Relaxed structures from a DFT study of Si substituting for Al at the coincidence interface of Al3Sc(111) with N-terminated WC-type TaN(0001)

They can include metastable forms and reference structures, such as a clean host or a free molecule. Learned potentials proposed many of the starting structures, and made any amorphous part.

A periodic cell (Al53N48Sc18SiTa36), relaxed in r2SCAN with the first 36 atoms held:
156
Lattice="8.6688 5.0049 0 -8.6688 5.0049 0 -2.8896 1.6683 22.9648" pbc="T T T"
Ta -2.89 1.668 19.296
Ta -7.229 4.173 19.303
Ta -4.33 4.173 19.303
Ta -1.45 4.173 19.303
Ta 1.45 4.173 19.303
Ta -8.669 6.667 19.303
Ta -5.779 6.673 19.296
Ta -2.89 6.667 19.303
Ta 0 6.673 19.296
Ta 2.89 6.667 19.303
Ta -4.339 9.178 19.303
Ta -1.44 9.178 19.303
N -5.779 3.336 20.667
N -2.89 3.285 20.737
N 0 3.336 20.667
N -10.158 5.864 20.737
N -7.18 5.864 20.737
N -4.378 5.864 20.737
N -1.401 5.864 20.737
N 1.401 5.864 20.737
N 4.379 5.864 20.737
N -5.779 8.29 20.737
N -2.89 8.341 20.667
N 0 8.29 20.737
Al -4.363 2.518 21.874
Al -1.417 2.518 21.874
Al -5.779 4.972 21.874
Al 0 4.972 21.874
Al -7.252 7.523 21.874
Al -4.307 7.523 21.874
Al -1.473 7.523 21.874
Al 1.473 7.523 21.874
Al -2.89 9.977 21.874
Sc -8.669 5.004 22.115
Sc -2.89 5.004 22.115
Sc 2.89 5.004 22.115
Sc -5.787 6.677 1.316
Sc -0.008 6.679 1.316
Sc 5.77 6.677 1.317
Al -0.009 1.65 1.436
Al -7.257 4.191 1.428
Al -4.322 4.187 1.434
Al -1.476 4.189 1.43
Al 1.454 4.187 1.438
Al 4.301 4.19 1.428
Al 2.881 6.649 1.431
Al -2.897 6.652 1.433
Al -1.43 9.194 1.432
Al -1.459 2.508 3.771
Al 1.433 2.508 3.779
Al -5.795 5.025 3.765
Sc -2.905 5.013 3.77
Al -0.012 5.014 3.772
Sc 2.878 5.011 3.773
Al 5.768 5.023 3.767
Al -4.358 7.51 3.764
Al -1.448 7.508 3.764
Al 1.425 7.507 3.765
Al 4.331 7.508 3.764
Sc -0.012 10.016 3.773
Al -1.46 0.849 6.128
Al -2.919 3.342 6.107
Al 2.869 3.34 6.125
Al 1.424 5.845 6.128
Al 4.327 5.848 6.13
Al -7.238 5.855 6.126
Al -4.36 5.854 6.122
Al -1.464 5.861 6.108
Al -0.012 8.343 6.13
Sc -5.79 3.344 6.173
Sc -0.051 3.366 6.244
Sc -2.9 8.349 6.173
Sc -2.864 1.73 8.488
Al 0.001 1.668 8.536
Al -4.374 4.177 8.513
Al 1.447 4.169 8.537
Al 4.344 4.189 8.518
Sc -0.042 6.62 8.488
Sc -5.791 6.679 8.493
Al -2.915 6.705 8.512
Al 2.882 6.686 8.521
Al -1.46 9.176 8.523
Al 1.435 9.159 8.518
Si -1.453 4.176 8.559
Sc -2.871 4.996 10.731
Sc -8.666 5.004 10.771
Sc 2.892 5.005 10.771
Al -4.292 2.481 10.922
Al -1.482 2.462 10.929
Al 1.489 2.478 10.919
Al 5.782 5.05 10.914
Al -5.771 5.054 10.923
Al 0.018 5.059 10.93
Al -4.372 7.478 10.922
Al -1.404 7.484 10.922
Al 1.408 7.485 10.914
N -5.775 3.337 12.012
N 0 3.338 11.998
N -2.887 8.339 12.012
N -2.882 3.303 12.103
N -7.19 5.856 12.108
N -4.356 5.852 12.1
N -1.41 5.851 12.103
N 1.421 5.86 12.11
N 4.371 5.857 12.105
N -5.776 8.306 12.108
N 0.003 8.303 12.105
N -1.473 10.856 12.11
Ta -2.886 1.667 13.52
Ta -7.223 4.171 13.498
Ta -4.327 4.172 13.496
Ta -1.445 4.171 13.496
Ta 1.451 4.171 13.498
Ta -8.666 6.668 13.498
Ta -5.776 6.672 13.519
Ta -2.887 6.667 13.495
Ta 0.003 6.672 13.52
Ta 2.894 6.67 13.499
Ta -4.334 9.176 13.498
Ta -1.44 9.174 13.499
N -5.776 3.336 14.949
N 0.002 3.336 14.949
N -2.888 8.34 14.949
N -2.887 3.341 14.957
N -10.107 5.835 14.958
N -7.226 5.836 14.957
N -4.327 5.835 14.956
N -1.447 5.835 14.957
N 1.452 5.835 14.958
N 4.332 5.836 14.958
N -5.777 8.345 14.957
N 0.002 8.345 14.958
Ta -2.888 1.667 16.406
Ta -7.222 4.169 16.401
Ta -4.333 4.17 16.401
Ta -1.443 4.17 16.401
Ta 1.446 4.169 16.401
Ta -8.667 6.673 16.401
Ta -5.778 6.672 16.405
Ta -2.888 6.672 16.4
Ta 0.001 6.672 16.406
Ta 2.891 6.673 16.401
Ta -4.332 9.174 16.401
Ta -1.444 9.174 16.401
N -5.778 3.336 17.845
N -2.889 3.339 17.85
N 0.001 3.336 17.845
N -10.11 5.837 17.85
N -7.226 5.837 17.85
N -4.331 5.837 17.85
N -1.447 5.837 17.85
N 4.333 5.837 17.85
N -5.778 8.344 17.85
N -2.889 8.341 17.845
N 0.001 8.344 17.85
N 1.448 5.837 17.85

A periodic cell (Al53N48Sc18SiTa36), relaxed in r2SCAN with the first 36 atoms held:
156
Lattice="8.6688 5.0049 0 -8.6688 5.0049 0 -2.8896 1.6683 22.9648" pbc="T T T"
Ta -2.89 1.668 19.296
Ta -7.229 4.173 19.303
Ta -4.33 4.173 19.303
Ta -1.45 4.173 19.303
Ta 1.45 4.173 19.303
Ta -8.669 6.667 19.303
Ta -5.779 6.673 19.296
Ta -2.89 6.667 19.303
Ta 0 6.673 19.296
Ta 2.89 6.667 19.303
Ta -4.339 9.178 19.303
Ta -1.44 9.178 19.303
N -5.779 3.336 20.667
N -2.89 3.285 20.737
N 0 3.336 20.667
N -10.158 5.864 20.737
N -7.18 5.864 20.737
N -4.378 5.864 20.737
N -1.401 5.864 20.737
N 1.401 5.864 20.737
N 4.379 5.864 20.737
N -5.779 8.29 20.737
N -2.89 8.341 20.667
N 0 8.29 20.737
Al -4.363 2.518 21.874
Al -1.417 2.518 21.874
Al -5.779 4.972 21.874
Al 0 4.972 21.874
Al -7.252 7.523 21.874
Al -4.307 7.523 21.874
Al -1.473 7.523 21.874
Al 1.473 7.523 21.874
Al -2.89 9.977 21.874
Sc -8.669 5.004 22.115
Sc -2.89 5.004 22.115
Sc 2.89 5.004 22.115
Sc -5.77 6.668 1.308
Sc 0.011 6.669 1.31
Sc 5.788 6.666 1.31
Al 0.008 1.63 1.415
Al -7.24 4.181 1.418
Al -4.303 4.177 1.421
Al -1.467 4.185 1.413
Al 1.48 4.183 1.415
Al 4.319 4.181 1.418
Al -2.878 6.64 1.419
Al 2.902 6.644 1.422
Al -1.414 9.181 1.42
Al -1.443 2.486 3.735
Al 1.467 2.488 3.733
Al -5.763 4.998 3.737
Al 0.014 5.011 3.736
Sc 2.905 5 3.748
Al 5.791 5 3.744
Al -4.319 7.495 3.737
Al 1.455 7.5 3.743
Sc 0.01 9.997 3.747
Al -4.309 2.488 3.751
Sc -2.874 4.995 3.754
Al -1.419 7.491 3.753
Al -2.875 3.32 6.11
Sc 0.006 3.334 6.102
Al 2.911 3.324 6.07
Al -7.204 5.826 6.07
Al -4.307 5.822 6.082
Al -1.424 5.833 6.11
Al 1.443 5.849 6.075
Al 4.349 5.827 6.116
Al 7.214 5.835 6.075
Al 0.015 8.333 6.114
Sc -5.761 3.325 6.155
Sc -2.87 8.332 6.154
Al 0.008 1.596 8.354
Al 1.51 4.201 8.357
Sc -5.711 6.633 8.39
Sc -2.868 1.66 8.482
Al -4.309 4.145 8.495
Al -1.389 4.139 8.537
Al 4.387 4.155 8.514
Al -2.857 6.667 8.496
Sc 0.018 6.658 8.483
Al 2.911 6.664 8.525
Al 1.486 9.137 8.514
Al -1.424 9.161 8.524
Si 1.404 2.526 10.231
Sc 2.829 4.91 10.779
Sc -2.886 5.005 10.776
Sc -8.617 5.108 10.779
Al 5.785 5.07 10.937
Al -1.377 7.494 10.937
Al 1.39 7.47 10.936
Al 4.379 7.459 10.938
Al -1.412 2.53 10.96
Al -0.006 4.966 10.959
Al -5.82 5.073 10.966
Al -4.413 7.51 10.964
N 2.888 8.328 11.991
N -2.877 8.351 11.992
N -2.9 3.307 12.108
N 1.406 5.841 12.101
N -10.134 5.873 12.101
N -4.382 5.868 12.078
N -1.423 5.864 12.108
N 4.358 5.85 12.094
N 0.003 8.318 12.096
N -0.084 3.387 12.166
N -7.184 5.807 12.177
N -5.731 8.325 12.178
Ta -2.889 1.673 13.522
Ta -4.342 4.174 13.498
Ta -1.474 4.188 13.535
Ta 1.442 4.159 13.494
Ta -8.659 6.682 13.494
Ta -5.79 6.68 13.514
Ta -2.895 6.679 13.497
Ta -0.003 6.671 13.523
Ta 2.889 6.662 13.498
Ta -4.323 9.186 13.514
Ta -1.435 9.183 13.498
Ta 1.442 9.162 13.514
N -2.901 3.34 14.972
N -0.006 3.341 14.965
N -10.109 5.839 14.962
N -7.229 5.834 14.966
N -4.333 5.839 14.961
N -1.454 5.847 14.972
N 1.447 5.835 14.963
N 4.329 5.841 14.966
N -5.777 8.349 14.966
N -2.886 8.344 14.959
N -0.004 8.346 14.966
N 2.89 8.338 14.958
Ta -2.891 1.669 16.408
Ta -7.225 4.17 16.406
Ta -4.338 4.172 16.403
Ta -1.448 4.173 16.411
Ta 1.444 4.171 16.402
Ta -8.67 6.674 16.402
Ta -5.78 6.674 16.406
Ta -2.892 6.676 16.403
Ta -0.001 6.674 16.408
Ta 2.888 6.673 16.403
Ta -4.334 9.177 16.405
Ta -1.446 9.177 16.403
N 0 3.337 17.849
N -2.889 8.342 17.849
N 2.889 8.341 17.849
N -2.892 3.34 17.855
N -10.111 5.838 17.853
N -7.227 5.837 17.853
N -4.333 5.838 17.853
N -1.449 5.84 17.855
N 1.447 5.837 17.853
N 4.331 5.838 17.854
N -5.779 8.345 17.853
N -0.001 8.344 17.854

A slab (Al53N48Sc18SiTa36), relaxed in r2SCAN with the first 36 atoms held:
156
Lattice="8.6688 5.0049 0 -8.6688 5.0049 0 0 0 34.59" pbc="T T F"
Ta 0 1.662 13.432
Ta -7.229 4.173 13.432
Ta -4.33 4.173 13.432
Ta -1.45 4.173 13.432
Ta 1.45 4.173 13.432
Ta 4.33 4.173 13.432
Ta 7.229 4.173 13.432
Ta -5.779 6.672 13.426
Ta -2.89 6.667 13.432
Ta 0 6.672 13.426
Ta 2.89 6.667 13.432
Ta 5.779 6.672 13.426
N -5.779 3.336 14.796
N 0 3.336 14.796
N 5.779 3.336 14.796
N -1.489 0.859 14.867
N 1.489 0.859 14.867
N -2.89 3.285 14.867
N 2.89 3.285 14.867
N -4.378 5.864 14.867
N -1.401 5.864 14.867
N 1.401 5.864 14.867
N 4.379 5.864 14.867
N 0 8.29 14.867
Al -4.363 2.518 16.003
Al -1.417 2.518 16.003
Al 1.417 2.518 16.003
Al 4.362 2.518 16.003
Al -5.779 4.972 16.003
Al 0 4.972 16.003
Al 5.779 4.972 16.003
Al -1.473 7.523 16.003
Al 1.473 7.523 16.003
Sc 0 -0.001 16.244
Sc -2.89 5.004 16.244
Sc 2.89 5.004 16.244
N -1.448 0.842 6.5
N 1.442 0.842 6.5
N -5.783 3.344 6.5
N -2.893 3.343 6.5
N -0.003 3.344 6.5
N 2.886 3.343 6.5
N 5.776 3.343 6.5
N -4.338 5.846 6.5
N -1.448 5.846 6.5
N 1.441 5.846 6.5
N 4.331 5.846 6.5
N -0.003 8.348 6.5
Ta 0.001 1.667 7.558
Ta -4.333 4.169 7.558
Ta -1.444 4.169 7.558
Ta 1.446 4.169 7.558
Ta 4.335 4.169 7.558
Ta -5.778 6.671 7.559
Ta -2.889 6.671 7.558
Ta 0.001 6.672 7.559
Ta 2.891 6.671 7.558
Ta 5.78 6.671 7.559
Ta -1.444 9.174 7.558
Ta 1.446 9.174 7.558
N -2.889 3.334 9.135
N 0.001 3.334 9.134
N 2.891 3.334 9.135
N -7.223 5.837 9.135
N -4.333 5.837 9.135
N -1.444 5.837 9.135
N 1.446 5.837 9.135
N 4.335 5.837 9.135
N 7.225 5.837 9.135
N -2.888 8.339 9.134
N 0.001 8.339 9.135
N 2.891 8.339 9.134
Ta -2.89 1.667 10.535
Ta 0 1.668 10.534
Ta 2.89 1.667 10.535
Ta -7.224 4.17 10.534
Ta -4.334 4.17 10.534
Ta -1.445 4.17 10.534
Ta 1.445 4.17 10.534
Ta 4.335 4.17 10.534
Ta 7.224 4.17 10.534
Ta -2.889 6.673 10.534
Ta 0 6.672 10.535
Ta 2.89 6.673 10.534
N -1.442 0.832 11.995
N -5.779 3.336 11.99
N -2.889 3.338 11.995
N 0 3.336 11.99
N 2.89 3.338 11.995
N -7.226 5.837 11.995
N -4.332 5.837 11.995
N -1.447 5.837 11.995
N 1.448 5.837 11.995
N 4.332 5.837 11.995
N -2.889 8.341 11.99
N 0 8.343 11.996
Sc 0 3.334 18.416
Sc -2.889 8.339 18.416
Sc 2.89 8.34 18.416
Al -1.467 0.847 18.532
Al 1.47 0.849 18.529
Al -2.89 3.302 18.525
Al 2.889 3.303 18.526
Al -4.357 5.852 18.532
Al -1.419 5.853 18.528
Al 1.422 5.853 18.531
Al 4.359 5.854 18.529
Al -0.001 8.308 18.525
Sc -2.89 1.669 20.868
Al -0.001 1.678 20.867
Sc 2.888 1.67 20.871
Al -4.342 4.167 20.863
Al -1.439 4.167 20.862
Al 1.437 4.167 20.866
Al 4.337 4.169 20.863
Al 7.216 4.167 20.863
Al -2.89 6.683 20.865
Sc -0.001 6.674 20.868
Al 2.889 6.682 20.865
Al 1.447 9.172 20.863
Sc -0.002 0.001 23.24
Al -4.342 2.507 23.23
Al -1.438 2.508 23.234
Al 1.434 2.51 23.242
Al 4.337 2.51 23.234
Al -5.784 5.003 23.237
Sc -2.894 5.009 23.236
Al -0.001 5 23.237
Sc 2.889 5.009 23.239
Al 5.779 5.006 23.238
Al -1.451 7.514 23.23
Al 1.447 7.51 23.235
Al -1.421 0.822 25.64
Al 1.411 0.82 25.645
Sc -5.781 3.342 25.567
Sc -0.013 3.348 25.591
Sc 5.778 3.341 25.568
Al -2.9 3.382 25.613
Al 2.89 3.379 25.64
Al -4.325 5.838 25.629
Al -1.486 5.831 25.619
Al 1.471 5.831 25.64
Al -0.003 8.37 25.647
Al 4.313 5.834 25.651
Sc -2.852 1.748 27.923
Sc 2.881 1.685 27.927
Si -1.496 4.21 27.949
Sc -0.04 6.619 27.923
Al 0.025 1.654 28.085
Al -4.312 4.226 28.067
Al 1.481 4.172 28.087
Al 4.322 4.221 28.083
Al 7.239 4.19 28.111
Al -2.916 6.642 28.068
Al 2.891 6.667 28.109
Al 1.402 9.176 28.084

A slab (Al53N48Sc18SiTa36), relaxed in r2SCAN with the first 36 atoms held:
156
Lattice="8.6688 5.0049 0 -8.6688 5.0049 0 0 0 34.59" pbc="T T F"
Ta 0 1.662 13.432
Ta -7.229 4.173 13.432
Ta -4.33 4.173 13.432
Ta -1.45 4.173 13.432
Ta 1.45 4.173 13.432
Ta 4.33 4.173 13.432
Ta 7.229 4.173 13.432
Ta -5.779 6.672 13.426
Ta -2.89 6.667 13.432
Ta 0 6.672 13.426
Ta 2.89 6.667 13.432
Ta 5.779 6.672 13.426
N -5.779 3.336 14.796
N 0 3.336 14.796
N 5.779 3.336 14.796
N -1.489 0.859 14.867
N 1.489 0.859 14.867
N -2.89 3.285 14.867
N 2.89 3.285 14.867
N -4.378 5.864 14.867
N -1.401 5.864 14.867
N 1.401 5.864 14.867
N 4.379 5.864 14.867
N 0 8.29 14.867
Al -4.363 2.518 16.003
Al -1.417 2.518 16.003
Al 1.417 2.518 16.003
Al 4.362 2.518 16.003
Al -5.779 4.972 16.003
Al 0 4.972 16.003
Al 5.779 4.972 16.003
Al -1.473 7.523 16.003
Al 1.473 7.523 16.003
Sc 0 -0.001 16.244
Sc -2.89 5.004 16.244
Sc 2.89 5.004 16.244
N -1.448 0.842 6.499
N 1.442 0.842 6.499
N -5.783 3.344 6.499
N -2.893 3.344 6.499
N -0.003 3.344 6.499
N 2.886 3.344 6.499
N 5.776 3.344 6.499
N -4.338 5.846 6.499
N -1.448 5.847 6.499
N 1.441 5.847 6.499
N 4.331 5.847 6.499
N -0.004 8.349 6.499
Ta 0.001 1.667 7.557
Ta -7.223 4.169 7.557
Ta -4.333 4.169 7.557
Ta -1.444 4.169 7.557
Ta 1.446 4.169 7.557
Ta 4.335 4.169 7.557
Ta -5.778 6.672 7.559
Ta -2.889 6.671 7.557
Ta 0.001 6.672 7.559
Ta 2.891 6.671 7.557
Ta 5.78 6.672 7.559
Ta -1.444 9.174 7.557
N -2.889 3.334 9.134
N 0.001 3.334 9.134
N 2.891 3.334 9.134
N -7.223 5.837 9.134
N -4.333 5.837 9.134
N -1.444 5.837 9.134
N 1.446 5.837 9.134
N 4.335 5.837 9.134
N 7.225 5.837 9.134
N -2.888 8.339 9.134
N 0.001 8.339 9.134
N 2.891 8.339 9.134
Ta -2.89 1.667 10.534
Ta 0 1.668 10.534
Ta 2.89 1.667 10.534
Ta -7.224 4.17 10.534
Ta -4.334 4.17 10.534
Ta -1.445 4.17 10.534
Ta 1.445 4.17 10.534
Ta 4.335 4.17 10.534
Ta 7.224 4.17 10.534
Ta -2.889 6.673 10.534
Ta 0 6.672 10.534
Ta 2.89 6.673 10.534
N -1.442 0.832 11.995
N -5.779 3.336 11.99
N -2.889 3.338 11.995
N 0 3.336 11.99
N 2.89 3.338 11.995
N -7.226 5.837 11.995
N -4.332 5.837 11.995
N -1.447 5.837 11.995
N 1.448 5.837 11.995
N 4.332 5.837 11.995
N -2.889 8.341 11.99
N 0 8.343 11.995
Sc 0.001 3.335 18.416
Sc -2.888 8.341 18.415
Sc 2.889 8.339 18.415
Al -1.467 0.849 18.53
Al 1.471 0.849 18.527
Al -2.891 3.307 18.528
Al 2.89 3.303 18.523
Al -4.356 5.852 18.531
Al -1.423 5.853 18.532
Al 1.421 5.852 18.53
Al 4.361 5.855 18.527
Al -0.001 8.307 18.524
Sc -2.888 1.669 20.868
Al -0.001 1.68 20.863
Sc 2.889 1.67 20.864
Al -7.217 4.166 20.86
Al -4.337 4.169 20.868
Al -1.447 4.172 20.875
Al 1.436 4.168 20.861
Al 4.342 4.167 20.859
Al -2.888 6.678 20.87
Sc 0.002 6.674 20.868
Al 2.892 6.687 20.867
Al -1.454 9.168 20.864
Sc -0.002 0 23.23
Al -4.336 2.507 23.234
Al -1.443 2.508 23.234
Al 1.438 2.508 23.223
Al 4.331 2.511 23.216
Al -5.787 5.007 23.219
Al -0.003 5.006 23.239
Sc 2.891 5.01 23.23
Al 5.78 4.997 23.243
Al -1.447 7.509 23.234
Al 1.456 7.514 23.238
Sc -2.912 5.02 23.289
Al 1.394 0.823 25.603
Sc 0.011 3.334 25.566
Sc -5.738 3.4 25.571
Al 2.878 3.392 25.598
Si -4.273 5.807 25.616
Al 1.487 5.846 25.64
Al 4.318 5.829 25.64
Al 7.243 5.804 25.64
Sc -2.923 8.279 25.571
Al 0.003 8.368 25.637
Al -2.867 3.357 25.653
Al -1.447 5.814 25.659
Sc -5.72 6.649 27.791
Sc -2.872 1.664 27.929
Sc 0.021 6.674 27.929
Al 0.031 1.63 28.07
Al -7.228 4.188 28.064
Al -4.274 4.173 28.115
Al -1.436 4.175 28.105
Al 1.499 4.176 28.075
Al 4.326 4.178 28.063
Al -2.853 6.632 28.113
Al 2.91 6.652 28.09
Al -1.411 9.18 28.095
